Relaxed structures from a DFT study of AlH(CH2CHCH2) adsorbed on Al/Co-terminated CoAl(110)

They can include metastable forms and reference structures, such as a clean host or a free molecule. Learned potentials proposed many of the starting structures, and made any amorphous part.

A slab (Al33C3Co32H6), relaxed in rev-vdW-DF2 with the first 32 atoms held:
74
Lattice="9.8332 0 0 -3.2777 9.2708 0 0 0 22.5" pbc="T T F"
Al 0 0 6
Co 2.458 0 6
Al 4.917 0 6
Co 7.375 0 6
Co -0.819 2.318 6
Al 1.639 2.318 6
Co 4.097 2.318 6
Al 6.555 2.318 6
Al -1.639 4.635 6
Co 0.819 4.635 6
Al 3.278 4.635 6
Co 5.736 4.635 6
Co -2.458 6.953 6
Al 0 6.953 6
Co 2.458 6.953 6
Al 4.917 6.953 6
Co 0.819 1.159 8.007
Al 3.278 1.159 8.007
Co 5.736 1.159 8.007
Al 8.194 1.159 8.007
Al 0 3.477 8.007
Co 2.458 3.477 8.007
Al 4.917 3.477 8.007
Co 7.375 3.477 8.007
Co -0.819 5.794 8.007
Al 1.639 5.794 8.007
Co 4.097 5.794 8.007
Al 6.555 5.794 8.007
Al -1.639 8.112 8.007
Co 0.819 8.112 8.007
Al 3.278 8.112 8.007
Co 5.736 8.112 8.007
Al 4.919 0.005 10.014
Al 9.83 0.004 10.012
Co -0.814 2.323 9.999
Co 4.088 2.317 10.008
Al 6.57 2.313 10.016
Co 0.818 4.614 9.98
Al 3.292 4.623 10.01
Co 5.729 4.648 10.007
Al 8.184 4.632 10.01
Al -0.02 6.964 10.015
Co 2.463 6.97 9.986
Al 4.92 6.951 10.043
Co 7.371 6.95 10.005
Co -0.802 9.264 10.023
Co 4.097 9.267 9.986
Al 1.642 2.322 10.06
Co 5.732 1.147 11.93
Al 1.637 5.773 11.864
Co 0.783 1.143 11.956
Al 4.987 3.429 12.043
Co 7.388 3.498 11.951
Co 4.064 5.745 12.033
Co -0.826 5.793 11.975
Co 5.737 8.147 11.952
Al 3.246 1.186 12.094
Al 8.177 1.176 12.146
Al -0.002 3.486 12.129
Co 2.509 3.569 12.128
Al -1.674 8.118 12.131
Co 0.834 8.133 12.07
Al 3.302 8.113 12.076
Al 6.546 5.817 12.152
H 1.308 8.285 13.529
C 2.776 4.911 13.8
H 3.741 5.555 13.786
Al 0.255 6.634 13.832
C 3.1 3.51 14.043
H 4.149 3.287 14.307
H 2.414 2.942 14.682
C 1.745 5.597 14.745
H 1.284 4.804 15.357
H 2.31 6.254 15.429

A slab (Al33C3Co32H6), relaxed in rev-vdW-DF2 with the first 32 atoms held:
74
Lattice="9.8332 0 0 -3.2777 9.2708 0 0 0 22.5" pbc="T T F"
Al 0 0 6
Co 2.458 0 6
Al 4.917 0 6
Co 7.375 0 6
Co -0.819 2.318 6
Al 1.639 2.318 6
Co 4.097 2.318 6
Al 6.555 2.318 6
Al -1.639 4.635 6
Co 0.819 4.635 6
Al 3.278 4.635 6
Co 5.736 4.635 6
Co -2.458 6.953 6
Al 0 6.953 6
Co 2.458 6.953 6
Al 4.917 6.953 6
Co 0.819 1.159 8.007
Al 3.278 1.159 8.007
Co 5.736 1.159 8.007
Al 8.194 1.159 8.007
Al 0 3.477 8.007
Co 2.458 3.477 8.007
Al 4.917 3.477 8.007
Co 7.375 3.477 8.007
Co -0.819 5.794 8.007
Al 1.639 5.794 8.007
Co 4.097 5.794 8.007
Al 6.555 5.794 8.007
Al -1.639 8.112 8.007
Co 0.819 8.112 8.007
Al 3.278 8.112 8.007
Co 5.736 8.112 8.007
Al 0.002 0.002 10.028
Co 2.452 0.001 9.999
Al 4.908 0.006 10.016
Co 7.382 0 9.996
Co -0.818 2.312 9.998
Al 1.635 2.314 10.021
Co 4.091 2.324 9.995
Al 6.554 2.316 10.006
Al -1.632 4.629 10.015
Co 0.826 4.633 9.994
Al 3.273 4.63 10.03
Co 5.72 4.646 10.012
Co 2.475 6.939 10.009
Co -2.46 6.957 9.997
Al 0 6.955 10.005
Al 4.919 6.955 10.031
Co 5.729 1.193 11.935
Co 7.371 3.442 11.928
Co 2.443 3.464 11.947
Co -0.79 5.807 11.928
Co 0.786 8.105 11.933
Co 0.817 1.161 11.957
Co 5.718 8.088 11.993
Al 3.279 1.15 12.144
Al -0.014 3.478 12.131
Al 4.923 3.479 12.12
Al 1.631 5.808 12.124
Co 4.082 5.787 12.073
Al 6.621 5.762 12.073
Al 3.218 8.169 12.054
Al 8.192 1.133 12.166
Al -1.666 8.107 12.162
H 3.883 5.425 13.551
Al 4.949 7.042 13.911
H 7.62 4.289 15.236
H -1.92 6.124 15.303
C 7.213 5.289 15.39
C 5.916 5.476 15.721
H 5.273 4.59 15.787
C 5.238 6.786 15.86
H 5.898 7.588 16.22
H 4.317 6.75 16.453

A slab (Al33C3Co32H6), relaxed in rev-vdW-DF2 with the first 32 atoms held:
74
Lattice="9.8332 0 0 -3.2777 9.2708 0 0 0 22.5" pbc="T T F"
Al 0 0 6
Co 2.458 0 6
Al 4.917 0 6
Co 7.375 0 6
Co -0.819 2.318 6
Al 1.639 2.318 6
Co 4.097 2.318 6
Al 6.555 2.318 6
Al -1.639 4.635 6
Co 0.819 4.635 6
Al 3.278 4.635 6
Co 5.736 4.635 6
Co -2.458 6.953 6
Al 0 6.953 6
Co 2.458 6.953 6
Al 4.917 6.953 6
Co 0.819 1.159 8.007
Al 3.278 1.159 8.007
Co 5.736 1.159 8.007
Al 8.194 1.159 8.007
Al 0 3.477 8.007
Co 2.458 3.477 8.007
Al 4.917 3.477 8.007
Co 7.375 3.477 8.007
Co -0.819 5.794 8.007
Al 1.639 5.794 8.007
Co 4.097 5.794 8.007
Al 6.555 5.794 8.007
Al -1.639 8.112 8.007
Co 0.819 8.112 8.007
Al 3.278 8.112 8.007
Co 5.736 8.112 8.007
Al 4.916 0.003 10.026
Al 9.83 0.004 10.013
Co -0.81 2.319 9.995
Co 4.085 2.317 10.012
Al 6.569 2.309 10.017
Co 0.818 4.628 9.988
Al 3.286 4.626 10.003
Co 5.731 4.643 10.003
Al 8.186 4.625 9.999
Al 4.921 6.948 10.039
Co 7.375 6.947 10
Al -0.014 6.967 10.013
Co 2.456 6.966 9.998
Co -0.8 9.268 10.025
Co 4.095 9.267 9.988
Al 1.643 2.325 10.054
Co 5.746 1.134 11.945
Co 7.415 3.484 11.943
Co -0.822 5.781 11.95
Al 1.638 5.806 11.925
Co 5.732 8.138 11.95
Co 0.796 1.152 11.956
Al 5.023 3.408 12.049
Co 4.103 5.695 12.024
Al 3.256 1.176 12.126
Al 8.19 1.168 12.15
Al 0.018 3.483 12.115
Co 2.53 3.548 12.074
Al 6.567 5.805 12.136
Al -1.692 8.127 12.092
Co 0.821 8.117 12.092
Al 3.305 8.095 12.064
C 2.898 5.024 13.639
H 1.108 8.27 13.61
H 4.053 5.271 13.681
H 2.71 3.877 13.801
Al -0.001 6.706 13.853
C 2.293 5.826 14.646
H 2.855 6.739 14.877
H 0.575 4.688 15.32
C 1.034 5.685 15.328
H 0.986 6.176 16.306

A slab (Al33C3Co32H6), relaxed in rev-vdW-DF2 with the first 32 atoms held:
74
Lattice="9.8332 0 0 -3.2777 9.2708 0 0 0 22.5" pbc="T T F"
Al 0 0 6
Co 2.458 0 6
Al 4.917 0 6
Co 7.375 0 6
Co -0.819 2.318 6
Al 1.639 2.318 6
Co 4.097 2.318 6
Al 6.555 2.318 6
Al -1.639 4.635 6
Co 0.819 4.635 6
Al 3.278 4.635 6
Co 5.736 4.635 6
Co -2.458 6.953 6
Al 0 6.953 6
Co 2.458 6.953 6
Al 4.917 6.953 6
Co 0.819 1.159 8.007
Al 3.278 1.159 8.007
Co 5.736 1.159 8.007
Al 8.194 1.159 8.007
Al 0 3.477 8.007
Co 2.458 3.477 8.007
Al 4.917 3.477 8.007
Co 7.375 3.477 8.007
Co -0.819 5.794 8.007
Al 1.639 5.794 8.007
Co 4.097 5.794 8.007
Al 6.555 5.794 8.007
Al -1.639 8.112 8.007
Co 0.819 8.112 8.007
Al 3.278 8.112 8.007
Co 5.736 8.112 8.007
Al 0.003 0.003 10.026
Co 2.452 0 10
Al 4.908 0.006 10.016
Co 7.382 0 9.996
Co -0.818 2.312 9.998
Al 1.635 2.314 10.022
Co 4.091 2.324 9.995
Al 6.555 2.316 10.007
Al -1.631 4.63 10.015
Co 0.827 4.633 9.994
Al 3.274 4.63 10.031
Co 5.721 4.645 10.01
Co 2.476 6.938 10.011
Co -2.459 6.958 9.994
Al 0 6.955 10.006
Al 4.919 6.955 10.031
Co 5.727 1.192 11.935
Co 7.372 3.445 11.929
Co 2.444 3.465 11.948
Co -0.79 5.807 11.928
Co 0.786 8.105 11.933
Co 0.815 1.159 11.957
Co 5.72 8.091 11.99
Al 3.278 1.15 12.143
Al -0.014 3.479 12.133
Al 4.923 3.48 12.119
Al 1.631 5.808 12.126
Co 4.084 5.789 12.077
Al 6.622 5.765 12.063
Al 3.218 8.169 12.055
Al 8.19 1.135 12.165
Al -1.665 8.105 12.167
H 3.935 5.401 13.556
Al 4.953 7.049 13.91
H 7.45 4.115 15.343
H 5.598 4.018 15.502
C 6.504 4.631 15.502
C 6.458 5.961 15.721
H 7.405 6.515 15.703
C 5.227 6.781 15.859
H 4.375 6.222 16.272
H 5.381 7.714 16.413

A slab (Al33C3Co32H6), relaxed in rev-vdW-DF2 with the first 32 atoms held:
74
Lattice="9.8332 0 0 -3.2777 9.2708 0 0 0 22.5" pbc="T T F"
Al 0 0 6
Co 2.458 0 6
Al 4.917 0 6
Co 7.375 0 6
Co -0.819 2.318 6
Al 1.639 2.318 6
Co 4.097 2.318 6
Al 6.555 2.318 6
Al -1.639 4.635 6
Co 0.819 4.635 6
Al 3.278 4.635 6
Co 5.736 4.635 6
Co -2.458 6.953 6
Al 0 6.953 6
Co 2.458 6.953 6
Al 4.917 6.953 6
Co 0.819 1.159 8.007
Al 3.278 1.159 8.007
Co 5.736 1.159 8.007
Al 8.194 1.159 8.007
Al 0 3.477 8.007
Co 2.458 3.477 8.007
Al 4.917 3.477 8.007
Co 7.375 3.477 8.007
Co -0.819 5.794 8.007
Al 1.639 5.794 8.007
Co 4.097 5.794 8.007
Al 6.555 5.794 8.007
Al -1.639 8.112 8.007
Co 0.819 8.112 8.007
Al 3.278 8.112 8.007
Co 5.736 8.112 8.007
Co 7.381 0.001 9.992
Co -0.794 2.299 10.015
Al 1.64 2.325 10.02
Co 4.102 2.334 9.976
Al 6.564 2.327 10.002
Co 0.823 4.631 10.004
Al 3.277 4.641 10.029
Co 5.727 4.639 9.995
Al 8.186 4.632 10.011
Al 0.004 6.951 10.045
Co 2.439 6.962 10.023
Al 4.913 6.95 10.022
Co 7.371 6.951 9.986
Co -0.825 9.266 10
Al 1.649 9.26 10.033
Al 6.546 9.26 10.011
Al 3.348 1.145 11.941
Co 5.784 1.201 11.92
Co 7.349 3.478 11.941
Co -0.855 5.776 11.935
Co 5.731 8.109 11.944
Co 0.805 1.13 12.029
Co 2.451 3.441 12.006
Co 4.087 5.801 11.957
Al -1.64 8.1 12.045
Al 8.189 1.182 12.133
Al -0.049 3.499 12.106
Al 1.628 5.751 12.123
Al 6.54 5.786 12.149
Co 0.825 8.094 12.098
Al 3.301 8.128 12.101
Al 4.901 3.49 12.162
H 0.841 0.473 13.416
Al 1.796 2.242 13.865
H 1.142 7.985 13.923
C 0.191 8.554 14.169
H -0.645 7.936 14.516
H 4.594 1.036 14.576
C 3.633 0.532 14.752
C 2.622 1.283 15.484
H 1.826 0.667 15.925
H 3.032 2.009 16.196
